Relaxed structures: LiYAgP2

One point defect at a time was put into LiYAgP2: Y-on-Li antisite; N interstitial. The perfect cell has 30 atoms. Its lattice was held, and the atoms relaxed.

LiYAgP2 (P2/m), relaxed in PBEsol (VASP):
{"group": "P2/m", "cell": {"a": 3.849, "b": 3.911, "c": 5.532, "beta": 90.0}, "sites": [["Ag", "1a", 0, 0, 0], ["Li", "1e", 0.5, 0.5, 0], ["P", "2n", 0.0022, 0.5, 0.6998], ["Y", "1g", 0.5, 0, 0.5]]}

A neutral Y-on-Li antisite in LiYAgP2 (P2/m), 30-atom cell, relaxed in PBEsol (VASP):
{"group": "C2/m", "cell": {"a": 13.48, "b": 7.823, "c": 11.548, "beta": 124.83}, "sites": [["Ag", "4h", 0, 0.2515, 0.5], ["Ag", "8j", 0.0022, 0.2443, 0.1877], ["Li", "2a", 0, 0, 0], ["Li", "4i", 0.0009, 0.5, 0.6646], ["Li", "4i", 0.0038, 0, 0.341], ["P", "4i", 0.1449, 0, 0.9284], ["P", "4i", 0.1466, 0, 0.5991], ["P", "4i", 0.1483, 0.5, 0.5975], ["P", "4i", 0.1528, 0, 0.2694], ["P", "4i", 0.1542, 0.5, 0.277], ["P", "4i", 0.1559, 0.5, 0.9315], ["Y", "2b", 0, 0.5, 0], ["Y", "4f", 0.25, 0.25, 0.5], ["Y", "8j", 0.2455, 0.2516, 0.8287]]}

A neutral N interstitial in LiYAgP2 (P2/m), 30-atom cell, relaxed in PBEsol (VASP):
31
Lattice="-3.7564 3.8494 -5.6387 4.0633 3.8494 -5.4217 -3.7564 -7.6987 -5.6387" pbc="T T T"
P -1.598 0.034 -12.793
P -1.53 3.789 -12.809
Li -5.639 -1.879 -11.28
Ag -3.602 -3.478 -11.2
Li -1.564 -1.879 -11.167
Ag -3.602 0.002 -11.193
Li -1.564 1.879 -11.104
Ag 0.306 3.937 -11.043
P -5.675 -3.789 -9.575
P -1.622 -3.789 -9.463
P -1.691 -0.034 -9.482
P -1.645 3.749 -9.458
Y -3.678 -1.913 -8.45
Y -3.68 1.899 -8.4
Y 0.23 -1.937 -8.295
Y 0.232 5.8 -8.345
Y 0.216 1.934 -7.797
P -1.758 -3.815 -7.263
P -1.825 -0.061 -7.282
P -1.802 3.95 -7.287
P 2.203 3.95 -7.176
Ag -3.756 -3.851 -5.66
Ag -3.755 3.764 -5.704
Li -1.886 -1.97 -5.578
Li -1.775 1.925 -5.607
N 0.154 1.924 -5.553
Ag 0.154 -0.374 -5.545
Li 2.083 1.925 -5.5
P -1.849 -3.884 -3.952
P -1.896 -0.1 -3.93
Y 0.092 1.915 -3.309
